Relaxed structures: Pm-3m RuAl(110) on Pnnm In4Te3(010)

9 cells of RuAl(110) on 2 of In4Te3(010), with [2-21] along [001]; the film is strained by +1.6% and −0.4% in the plane and −0.3% along its normal. The learned potential PET-MAD placed the film on the substrate, for up to three pairs of terminations. DFT then relaxed up to 6 Å on each side of the interface, with the rest of the substrate held and the rest of the film rigid, and the same atoms of each slab alone.

The interface (54 Al, 48 In, 54 Ru and 36 Te atoms), relaxed in r2SCAN+rVV10:
192
Lattice="8.8999 0 0 0 12.8343 0 0 0 51.84" pbc="T T F"
Te 4.448 8.245 6.674
Te 8.898 8.245 6.674
In 4.447 11.348 7.096
In 8.897 11.348 7.096
In 2.222 8.19 8.434
In 6.672 8.19 8.434
Te 2.225 10.954 9.455
Te 6.675 10.954 9.455
In 2.232 6.761 10.827
In 6.682 6.761 10.827
Te 2.233 1.772 11.226
Te 6.683 1.772 11.226
In 4.448 10.904 11.422
In 8.898 10.904 11.422
Te 0.005 8.155 12.193
Te 4.455 8.155 12.193
In 2.22 4.37 12.347
In 6.67 4.37 12.347
In 0.011 0.576 12.693
In 4.461 0.576 12.693
Te 0 4.62 14.22
Te 4.45 4.62 14.22
Te 2.225 10.923 14.531
Te 6.675 10.923 14.531
In 2.225 7.755 14.603
In 6.675 7.755 14.603
In 0 1.874 15.156
In 4.45 1.874 15.156
In 0 10.96 16.32
In 4.45 10.96 16.32
Te 2.225 1.911 16.945
Te 6.675 1.911 16.945
In 2.225 5.079 16.873
In 6.675 5.079 16.873
Te 0 8.214 17.256
Te 4.45 8.214 17.256
In 0 12.512 18.637
In 4.45 12.512 18.637
In 2.225 8.41 19.127
In 6.675 8.41 19.127
Te 0 4.664 19.293
Te 4.45 4.664 19.293
Te 2.225 11.081 20.072
Te 6.675 11.081 20.072
In 0 1.993 20.239
In 4.45 1.993 20.239
In 2.225 6.095 20.728
In 6.675 6.095 20.728
Te 2.225 1.797 22.109
Te 6.675 1.797 22.109
Te 0 8.328 22.42
Te 4.45 8.328 22.42
In 0 11.496 22.492
In 4.45 11.496 22.492
In 2.225 4.543 23.045
In 6.675 4.543 23.045
In 2.225 8.291 24.209
In 6.675 8.291 24.209
In 0 1.338 24.762
In 4.45 1.338 24.762
Te 0 4.506 24.834
Te 4.45 4.506 24.834
Te 2.225 11.037 25.145
Te 6.675 11.037 25.145
In 2.31 7.006 26.701
In 6.705 7.075 26.748
In 0.005 10.809 27.006
In 4.454 10.771 26.964
Te 2.161 1.897 27.092
Te 6.619 1.911 27.168
In 2.331 4.569 28.129
In 6.75 4.625 28.226
Te 0.066 8.261 28.175
Te 4.478 8.273 28.217
In 4.377 0.386 28.297
In 8.884 0.411 28.462
Te 0.243 4.778 30.079
Te 4.465 4.296 30.274
In 8.238 2.037 30.63
In 3.902 1.434 30.804
Te 1.547 1.497 32.501
In 6.607 3.349 32.514
In 2.408 4.886 32.461
Te 5.743 0.069 32.553
Ru 5.996 1.67 34.647
Ru 2.043 3.085 34.557
Ru 1.075 0.249 34.717
Ru 3.021 6.024 34.735
Ru 5.013 11.643 34.702
Al 4.513 3.859 34.805
Ru 6.989 4.613 34.765
Al 0.552 5.266 34.813
Al 5.481 6.717 34.76
Ru 7.968 7.389 34.78
Al 1.544 8.119 34.767
Ru 4.023 8.859 34.781
Al 6.515 9.53 34.794
Ru 0.084 10.253 34.784
Al 2.549 10.983 34.789
Al 7.54 12.384 34.843
Al 3.549 0.963 34.86
Al 8.452 2.433 34.86
Al 5.516 0.272 36.808
Al 1.559 1.708 36.797
Ru 4.031 2.424 36.841
Al 6.497 3.13 36.829
Al 2.544 4.545 36.803
Al 3.535 7.424 36.849
Al 8.473 8.83 36.846
Ru 7.986 0.991 36.868
Ru 0.082 3.85 36.857
Ru 5.008 5.281 36.856
Al 7.49 6.001 36.876
Ru 1.06 6.7 36.865
Ru 6.002 8.121 36.866
Ru 2.042 9.543 36.862
Al 4.514 10.246 36.869
Ru 6.987 10.964 36.87
Al 0.566 11.678 36.867
Ru 3.042 12.389 36.879
Ru 1.068 0.289 38.94
Al 3.539 0.997 38.938
Ru 6.006 1.702 38.933
Al 8.476 2.421 38.94
Ru 2.05 3.127 38.928
Al 4.522 3.842 38.935
Ru 6.992 4.553 38.938
Al 0.568 5.271 38.941
Ru 3.034 5.976 38.927
Al 5.507 6.696 38.941
Ru 7.978 7.414 38.945
Al 1.554 8.12 38.94
Ru 4.022 8.834 38.945
Al 6.496 9.547 38.944
Ru 0.072 10.257 38.944
Al 2.541 10.971 38.946
Ru 5.022 11.691 38.936
Al 7.492 12.399 38.942
Al 5.508 0.28 41.026
Ru 7.982 0.993 41.041
Al 1.553 1.706 41.026
Ru 4.026 2.419 41.041
Al 6.497 3.132 41.026
Ru 0.071 3.845 41.041
Al 2.542 4.558 41.026
Ru 5.015 5.271 41.041
Al 7.486 5.984 41.026
Ru 1.06 6.697 41.041
Al 3.531 7.41 41.026
Ru 6.004 8.123 41.041
Al 8.475 8.836 41.026
Ru 2.049 9.549 41.041
Al 4.519 10.262 41.026
Ru 6.993 10.975 41.041
Al 0.564 11.688 41.026
Ru 3.038 12.401 41.041
Ru 1.06 0.28 43.101
Al 3.531 0.993 43.136
Ru 6.004 1.706 43.101
Al 8.476 2.419 43.136
Ru 2.048 3.132 43.101
Al 4.52 3.845 43.136
Ru 6.993 4.558 43.101
Al 0.565 5.271 43.136
Ru 3.037 5.984 43.101
Al 5.509 6.697 43.136
Ru 7.982 7.41 43.101
Al 1.554 8.123 43.136
Ru 4.026 8.836 43.101
Al 6.498 9.549 43.136
Ru 0.071 10.262 43.101
Al 2.542 10.975 43.136
Ru 5.015 11.688 43.101
Al 7.487 12.401 43.136
Al 5.51 0.282 45.16
Ru 7.983 0.995 45.195
Al 1.554 1.708 45.16
Ru 4.027 2.421 45.195
Al 6.499 3.134 45.16
Ru 0.072 3.847 45.195
Al 2.543 4.56 45.16
Ru 5.016 5.273 45.195
Al 7.488 5.986 45.16
Ru 1.061 6.699 45.195
Al 3.532 7.412 45.16
Ru 6.005 8.125 45.195
Al 8.476 8.838 45.16
Ru 2.05 9.551 45.195
Al 4.521 10.264 45.16
Ru 6.994 10.977 45.195
Al 0.565 11.69 45.16
Ru 3.038 12.403 45.195

The strained slab of Pm-3m RuAl(110) alone (54 Al and 54 Ru atoms), relaxed in r2SCAN+rVV10:
108
Lattice="8.8999 0 0 0 12.8343 0 0 0 24" pbc="T T F"
Ru 1.055 0.285 6.772
Al 3.528 0.997 6.81
Ru 5.999 1.711 6.772
Al 8.471 2.424 6.81
Ru 2.044 3.135 6.772
Al 4.516 3.85 6.809
Ru 6.988 4.563 6.772
Al 0.561 5.275 6.809
Ru 3.033 5.99 6.772
Al 5.505 6.702 6.81
Ru 7.978 7.414 6.772
Al 1.549 8.128 6.81
Ru 4.022 8.841 6.772
Al 6.494 9.553 6.809
Ru 0.066 10.267 6.772
Al 2.538 10.98 6.809
Ru 5.011 11.693 6.772
Al 7.483 12.406 6.809
Al 5.505 0.284 8.849
Al 1.549 1.71 8.849
Al 6.494 3.137 8.849
Al 2.538 4.563 8.848
Al 7.483 5.988 8.849
Al 3.527 7.414 8.849
Al 8.471 8.841 8.849
Al 4.516 10.267 8.849
Al 0.56 11.693 8.849
Ru 7.977 0.998 8.877
Ru 4.021 2.424 8.877
Ru 0.066 3.849 8.877
Ru 5.01 5.276 8.877
Ru 1.055 6.702 8.877
Ru 5.999 8.128 8.877
Ru 2.044 9.554 8.877
Ru 6.988 10.98 8.877
Ru 3.033 12.406 8.877
Ru 1.054 0.284 10.944
Ru 5.999 1.71 10.944
Ru 2.043 3.137 10.944
Ru 6.988 4.562 10.944
Ru 3.032 5.988 10.944
Ru 7.976 7.414 10.944
Ru 4.021 8.841 10.944
Ru 0.066 10.267 10.944
Ru 5.01 11.693 10.944
Al 3.526 0.998 10.953
Al 8.471 2.424 10.953
Al 4.515 3.849 10.953
Al 0.56 5.276 10.953
Al 5.504 6.702 10.953
Al 1.549 8.127 10.953
Al 6.493 9.554 10.953
Al 2.538 10.98 10.953
Al 7.482 12.406 10.953
Al 5.503 0.284 13.037
Al 1.547 1.71 13.037
Al 6.492 3.136 13.037
Al 2.536 4.562 13.037
Al 7.481 5.988 13.037
Al 3.525 7.414 13.037
Al 8.47 8.84 13.037
Al 4.514 10.267 13.037
Al 0.559 11.693 13.037
Ru 7.977 0.997 13.052
Ru 4.021 2.423 13.052
Ru 0.066 3.849 13.052
Ru 5.01 5.275 13.052
Ru 1.054 6.702 13.052
Ru 5.999 8.127 13.052
Ru 2.043 9.553 13.052
Ru 6.988 10.98 13.052
Ru 3.032 12.406 13.052
Ru 1.054 0.285 15.112
Al 3.526 0.997 15.146
Ru 5.999 1.711 15.112
Al 8.47 2.423 15.146
Ru 2.043 3.137 15.112
Al 4.515 3.849 15.146
Ru 6.988 4.563 15.112
Al 0.559 5.275 15.146
Ru 3.032 5.989 15.112
Al 5.504 6.701 15.146
Ru 7.976 7.415 15.112
Al 1.548 8.127 15.146
Ru 4.021 8.841 15.112
Al 6.493 9.553 15.146
Ru 0.065 10.267 15.112
Al 2.537 10.979 15.146
Ru 5.01 11.693 15.112
Al 7.482 12.406 15.146
Al 5.505 0.287 17.171
Ru 7.978 1 17.206
Al 1.549 1.713 17.171
Ru 4.022 2.426 17.206
Al 6.493 3.139 17.171
Ru 0.067 3.852 17.206
Al 2.538 4.565 17.171
Ru 5.011 5.278 17.206
Al 7.482 5.991 17.171
Ru 1.055 6.704 17.206
Al 3.527 7.417 17.171
Ru 6 8.13 17.206
Al 8.471 8.843 17.171
Ru 2.044 9.556 17.206
Al 4.516 10.269 17.171
Ru 6.989 10.982 17.206
Al 0.56 11.695 17.171
Ru 3.033 12.408 17.206
